Relaxed surfaces of Ca2Be3SnAs4 (R-3m)

Miller indices refer to the conventional cell with roughly a = 3.9 Å, c = 89.0 Å. A slab's termination, or an adsorbate's site, needn't be the most stable one. Unless it was free, the lattice is the bulk crystal's, which may come from another functional.

A (0001) slab (8 As, 6 Be, 4 Ca and 2 Sn atoms), relaxed in r2SCAN+rVV10:
20
Lattice="3.9354 0 0 -1.9677 3.4082 0 0 0 41.8547" pbc="T T F"
Sn 0 0 7.483
As 1.968 1.136 8.978
Ca 0 2.272 10.863
As 0 0 12.74
Be 1.968 1.136 13.385
Be 0 0 15.055
As 1.968 1.136 15.699
Ca 0 2.272 17.574
As 0 0 19.448
Be 1.968 1.136 20.093
Be 0 0 21.762
As 1.968 1.136 22.407
Ca 0 2.272 24.28
As 0 0 26.155
Be 1.968 1.136 26.8
Be 0 0 28.47
As 1.968 1.136 29.115
Ca 0 2.272 30.991
As 0 0 32.877
Sn 1.968 1.136 34.372

A (0 1 -1 11) slab (32 As, 24 Be, 16 Ca and 8 Sn atoms), relaxed in r2SCAN+rVV10 with the first 30 atoms held:
80
Lattice="3.9354 0 0 1.9677 31.8457 0 0 0 27.4783" pbc="T T F"
As 3.935 23.728 11.612
As 1.968 26.895 11.728
Be 1.968 9.75 11.824
Ca 1.968 21.555 11.92
As 1.968 16.219 12.114
As 3.935 19.386 12.23
Ca 3.935 14.05 12.424
Be 3.935 25.856 12.52
As 3.935 8.71 12.616
As 1.968 11.877 12.732
Ca 1.968 6.544 12.927
Be 1.968 18.348 13.022
As 3.935 4.356 13.228
Be 3.935 10.841 13.525
Sn 1.968 2.564 13.699
Sn 1.968 31.704 13.78
Be 3.935 23.427 13.953
As 3.935 29.912 14.25
Be 1.968 15.92 14.456
Ca 1.968 27.724 14.552
As 1.968 22.391 14.747
As 3.935 25.558 14.863
Be 3.935 8.412 14.959
Ca 3.935 20.218 15.055
As 3.935 14.882 15.249
As 1.968 18.049 15.364
Ca 1.968 12.713 15.558
Be 1.968 24.518 15.654
As 1.968 7.373 15.75
As 3.935 10.54 15.866
Sn 3.935 2.796 7.577
As 1.968 0.967 7.876
Be 3.935 26.184 8.317
Ca 1.968 30.566 8.287
As 1.968 25.097 8.501
As 3.935 28.34 8.567
Be 1.968 18.617 8.807
Ca 3.935 22.926 8.807
As 3.935 17.542 8.999
As 1.968 20.756 9.07
Be 3.935 11.13 9.302
Ca 1.968 15.402 9.311
Be 1.968 27.324 9.436
As 1.968 10.063 9.487
As 3.935 13.257 9.58
Ca 3.935 7.938 9.791
As 1.968 5.839 9.928
Be 3.935 19.756 9.941
Sn 3.935 4.146 10.405
Be 1.968 12.254 10.444
Sn 1.968 1.282 10.589
Be 1.968 24.764 10.851
As 1.968 31.318 11.105
Be 3.935 17.254 11.357
Ca 3.935 29.079 11.415
Ca 3.935 5.19 16.063
Be 3.935 17.014 16.122
As 1.968 2.95 16.373
Be 1.968 9.504 16.627
Sn 3.935 1.141 16.889
Be 1.968 22.014 17.034
Sn 3.935 30.122 17.073
Be 3.935 14.512 17.537
As 1.968 28.429 17.55
Ca 3.935 26.33 17.687
As 3.935 21.011 17.898
Be 1.968 6.944 18.043
As 1.968 24.205 17.991
Ca 1.968 18.866 18.167
Be 3.935 23.138 18.176
As 1.968 13.512 18.408
As 3.935 16.726 18.48
Ca 3.935 11.342 18.671
Be 1.968 15.651 18.671
As 3.935 5.928 18.911
As 1.968 9.171 18.977
Ca 1.968 3.702 19.192
Be 3.935 8.084 19.161
As 3.935 1.456 19.602
Sn 3.935 31.472 19.902

A (01-18) slab (32 As, 24 Be, 16 Ca and 8 Sn atoms), relaxed in r2SCAN+rVV10 with the first 48 atoms held:
80
Lattice="3.9354 0 0 0 30.6689 0 0 0 30.9384" pbc="T T F"
As 1.968 17.257 11.749
Be 0 28.87 11.784
Ca 1.968 2.537 11.94
As 0 14.095 11.957
As 0 0.414 12.471
Ca 1.968 11.972 12.488
Be 0 16.307 12.644
As 1.968 27.921 12.679
As 0 9.826 13.012
Be 1.968 21.454 13.052
Ca 0 25.791 13.208
Be 1.968 30.13 13.365
Sn 1.968 8.091 13.663
As 1.968 23.665 13.737
As 0 20.503 13.946
Sn 0 5.408 14.02
Be 0 14.038 14.319
Ca 1.968 18.377 14.476
Be 0 22.714 14.632
As 1.968 3.673 14.671
As 0 16.247 15.004
Be 1.968 27.86 15.039
Ca 0 1.527 15.195
As 1.968 13.085 15.213
Ca 0 10.962 15.743
As 1.968 30.073 15.726
Be 1.968 15.297 15.899
As 0 26.911 15.934
As 1.968 8.816 16.267
Be 0 20.444 16.307
Ca 1.968 24.781 16.463
Be 0 29.12 16.62
Sn 0 7.081 16.918
As 0 22.655 16.993
As 1.968 19.493 17.201
Sn 1.968 4.398 17.275
Be 1.968 13.028 17.574
Ca 0 17.367 17.731
As 0 2.663 17.927
Be 1.968 21.704 17.887
As 1.968 15.237 18.259
Be 0 26.85 18.294
Ca 1.968 0.517 18.45
As 0 12.075 18.468
Ca 1.968 9.952 18.998
As 0 29.063 18.981
Be 0 14.287 19.154
As 1.968 25.901 19.189
As 1.968 5.479 7.739
Sn 0 7.289 7.887
Ca 0 3.491 8.643
Be 1.968 29.921 9.141
As 1.968 1.404 9.215
As 0 28.874 9.427
Ca 1.968 26.775 9.984
Be 0 0.501 10.167
Be 0 22.51 10.403
Sn 1.968 6.476 10.482
As 0 24.661 10.465
As 1.968 21.462 10.693
As 0 4.762 11.342
Ca 0 19.365 11.251
Be 1.968 23.761 11.431
Be 1.968 15.12 11.648
Be 1.968 28.038 19.29
Be 1.968 19.397 19.507
As 0 7.727 19.597
Ca 0 23.793 19.688
As 1.968 21.696 20.245
Sn 1.968 6.013 20.456
As 0 18.497 20.473
Be 0 20.647 20.535
Be 0 11.988 20.772
Ca 1.968 16.383 20.954
As 0 14.284 21.512
As 1.968 11.086 21.724
Be 1.968 13.237 21.798
Ca 0 8.998 22.295
Sn 0 5.2 23.051
As 1.968 7.01 23.199
